Relaxed structures from a DFT study of AlH3(NMe3) adsorbed on bare Ru(0001)

They can include metastable forms and reference structures, such as a clean host or a free molecule. Learned potentials proposed many of the starting structures, and made any amorphous part.

A slab (AlC3H12NRu64), relaxed in r2SCAN+rVV10 with the first 32 atoms held:
81
Lattice="10.788 0 0 -5.394 9.3427 0 0 0 27" pbc="T T F"
Ru 0 1.557 5
Ru 2.697 1.557 5
Ru 5.394 1.557 5
Ru 8.091 1.557 5
Ru -1.349 3.893 5
Ru 1.349 3.893 5
Ru 4.045 3.893 5
Ru 6.743 3.893 5
Ru -2.697 6.229 5
Ru 0 6.229 5
Ru 2.697 6.229 5
Ru 5.394 6.229 5
Ru -4.045 8.564 5
Ru -1.349 8.564 5
Ru 1.349 8.564 5
Ru 4.045 8.564 5
Ru 1.349 0.779 7.126
Ru 4.045 0.779 7.126
Ru 6.743 0.779 7.126
Ru 9.44 0.779 7.126
Ru 0 3.114 7.126
Ru 2.697 3.114 7.126
Ru 5.394 3.114 7.126
Ru 8.091 3.114 7.126
Ru -1.349 5.45 7.126
Ru 1.349 5.45 7.126
Ru 4.045 5.45 7.126
Ru 6.743 5.45 7.126
Ru -2.697 7.786 7.126
Ru 0 7.786 7.126
Ru 2.697 7.786 7.126
Ru 5.394 7.786 7.126
Ru 0.006 1.559 9.237
Ru 2.705 1.553 9.235
Ru 5.405 1.561 9.238
Ru 1.349 3.887 9.237
Ru 4.063 3.887 9.236
Ru 2.706 6.22 9.239
Ru -4.032 8.552 9.236
Ru -1.346 8.553 9.238
Ru 1.354 8.561 9.239
Ru 4.058 8.562 9.239
Ru 8.1 1.547 9.261
Ru -1.341 3.888 9.256
Ru 6.753 3.889 9.255
Ru -2.688 6.221 9.255
Ru 0.013 6.226 9.261
Ru 5.397 6.227 9.261
Ru 6.768 0.78 11.291
Ru 9.424 0.78 11.293
Ru -0.026 3.129 11.293
Ru 5.434 3.134 11.293
Ru 8.096 3.103 11.297
Ru -1.336 5.452 11.297
Ru 1.339 5.463 11.292
Ru 4.065 5.467 11.293
Ru 6.742 5.45 11.298
Ru -2.694 7.741 11.293
Ru 0.012 7.763 11.291
Ru 2.701 7.784 11.294
Ru 5.389 7.761 11.293
Ru 1.264 0.721 11.366
Ru 4.138 0.726 11.357
Ru 2.705 3.217 11.365
H 1.094 0.621 13.048
H 4.317 0.621 13.036
H 2.705 3.415 13.048
Al 2.705 1.553 13.128
N 2.725 1.544 15.107
H 0.627 1.731 15.232
H 4.825 1.731 15.192
H 1.513 3.267 15.229
H 3.941 3.267 15.202
H -3.551 8.972 15.208
H -1.778 8.976 15.196
C 2.731 0.139 15.582
C 1.515 2.243 15.603
C 3.945 2.244 15.578
H 2.739 0.121 16.675
H 1.514 2.245 16.697
H 3.966 2.249 16.672

A slab (AlC3H12NRu64), relaxed in rev-vdW-DF2 with the first 32 atoms held:
81
Lattice="10.8452 0 0 -5.4226 9.3922 0 0 0 27.1431" pbc="T T F"
Ru 0 1.565 5.026
Ru 2.711 1.565 5.026
Ru 5.423 1.565 5.026
Ru 8.134 1.565 5.026
Ru -1.356 3.914 5.026
Ru 1.356 3.914 5.026
Ru 4.066 3.914 5.026
Ru 6.779 3.914 5.026
Ru -2.711 6.262 5.026
Ru 0 6.262 5.026
Ru 2.711 6.262 5.026
Ru 5.423 6.262 5.026
Ru -4.066 8.609 5.026
Ru -1.356 8.609 5.026
Ru 1.356 8.609 5.026
Ru 4.066 8.609 5.026
Ru 1.356 0.783 7.164
Ru 4.066 0.783 7.164
Ru 6.779 0.783 7.164
Ru 9.49 0.783 7.164
Ru 0 3.131 7.164
Ru 2.711 3.131 7.164
Ru 5.423 3.131 7.164
Ru 8.134 3.131 7.164
Ru -1.356 5.479 7.164
Ru 1.356 5.479 7.164
Ru 4.066 5.479 7.164
Ru 6.779 5.479 7.164
Ru -2.711 7.827 7.164
Ru 0 7.827 7.164
Ru 2.711 7.827 7.164
Ru 5.423 7.827 7.164
Ru 0.003 1.569 9.285
Ru 2.718 1.562 9.285
Ru 5.433 1.57 9.287
Ru 8.141 1.556 9.307
Ru -1.348 3.909 9.303
Ru 1.354 3.909 9.285
Ru 4.084 3.909 9.285
Ru 6.786 3.91 9.302
Ru -2.704 6.257 9.302
Ru 0.012 6.26 9.307
Ru 2.719 6.254 9.287
Ru 5.424 6.261 9.307
Ru -4.055 8.598 9.285
Ru -1.355 8.599 9.287
Ru 1.36 8.608 9.288
Ru 4.078 8.608 9.287
Ru 1.271 0.728 11.418
Ru 4.157 0.731 11.415
Ru 6.803 0.784 11.353
Ru 9.471 0.783 11.354
Ru -0.028 3.147 11.355
Ru 8.138 3.122 11.358
Ru 2.717 3.232 11.418
Ru 5.461 3.151 11.355
Ru -1.346 5.481 11.358
Ru 1.346 5.494 11.354
Ru 4.084 5.497 11.355
Ru 6.778 5.479 11.358
Ru -2.709 7.784 11.355
Ru 0.012 7.805 11.353
Ru 2.714 7.826 11.356
Ru 5.416 7.803 11.355
H 1.1 0.634 13.116
H 4.324 0.63 13.113
H 2.719 3.427 13.116
Al 2.714 1.564 13.198
N 2.711 1.567 15.198
H 4.824 1.736 15.3
H 0.602 1.773 15.293
H 1.508 3.312 15.293
H 3.945 3.29 15.294
H -3.62 9.045 15.297
H -1.835 9.03 15.3
C 2.699 0.158 15.679
C 1.496 2.282 15.675
C 3.937 2.262 15.678
H 2.697 0.142 16.781
H 1.479 2.292 16.777
H 3.95 2.273 16.78

A slab (AlC3H12NRu64), relaxed in vdW-DF2 with the first 32 atoms held:
81
Lattice="11.1785 0 0 -5.5893 9.6809 0 0 0 27.9774" pbc="T T F"
Ru 0 1.613 5.181
Ru 2.795 1.613 5.181
Ru 5.589 1.613 5.181
Ru 8.384 1.613 5.181
Ru -1.398 4.034 5.181
Ru 1.398 4.034 5.181
Ru 4.191 4.034 5.181
Ru 6.987 4.034 5.181
Ru -2.795 6.455 5.181
Ru 0 6.455 5.181
Ru 2.795 6.455 5.181
Ru 5.589 6.455 5.181
Ru -4.191 8.874 5.181
Ru -1.398 8.874 5.181
Ru 1.398 8.874 5.181
Ru 4.191 8.874 5.181
Ru 1.398 0.807 7.384
Ru 4.191 0.807 7.384
Ru 6.987 0.807 7.384
Ru 9.782 0.807 7.384
Ru 0 3.227 7.384
Ru 2.795 3.227 7.384
Ru 5.589 3.227 7.384
Ru 8.384 3.227 7.384
Ru -1.398 5.647 7.384
Ru 1.398 5.647 7.384
Ru 4.191 5.647 7.384
Ru 6.987 5.647 7.384
Ru -2.795 8.068 7.384
Ru 0 8.068 7.384
Ru 2.795 8.068 7.384
Ru 5.589 8.068 7.384
Ru 0.006 1.615 9.572
Ru 2.801 1.61 9.574
Ru 5.596 1.617 9.574
Ru 8.392 1.605 9.592
Ru -1.391 4.03 9.585
Ru 1.399 4.028 9.572
Ru 4.205 4.028 9.572
Ru 6.994 4.03 9.585
Ru -2.788 6.45 9.585
Ru 2.801 6.446 9.571
Ru 0.012 6.452 9.591
Ru 5.591 6.453 9.591
Ru -4.181 8.866 9.572
Ru -1.397 8.867 9.574
Ru 1.401 8.872 9.572
Ru 4.202 8.873 9.571
Ru 7.014 0.807 11.697
Ru 9.762 0.809 11.699
Ru -0.034 3.247 11.695
Ru 8.388 3.216 11.702
Ru 5.635 3.251 11.696
Ru -1.385 5.65 11.702
Ru 6.984 5.649 11.702
Ru 1.386 5.664 11.699
Ru 4.212 5.666 11.699
Ru -2.792 8.016 11.696
Ru 0.014 8.044 11.697
Ru 5.583 8.041 11.699
Ru 2.797 8.066 11.702
Ru 1.305 0.747 11.786
Ru 4.29 0.75 11.781
Ru 2.8 3.337 11.786
H 1.239 0.711 13.534
H 4.359 0.71 13.528
H 2.8 3.412 13.534
Al 2.799 1.611 13.589
N 2.805 1.608 15.634
H 0.688 1.812 15.765
H 4.924 1.8 15.756
H 1.58 3.347 15.767
H 4.042 3.34 15.759
H -3.677 9.357 15.76
H -1.902 9.353 15.755
C 2.803 0.183 16.132
C 1.575 2.323 16.138
C 4.042 2.316 16.132
H 2.806 0.174 17.225
H 1.571 2.324 17.232
H 4.051 2.319 17.225
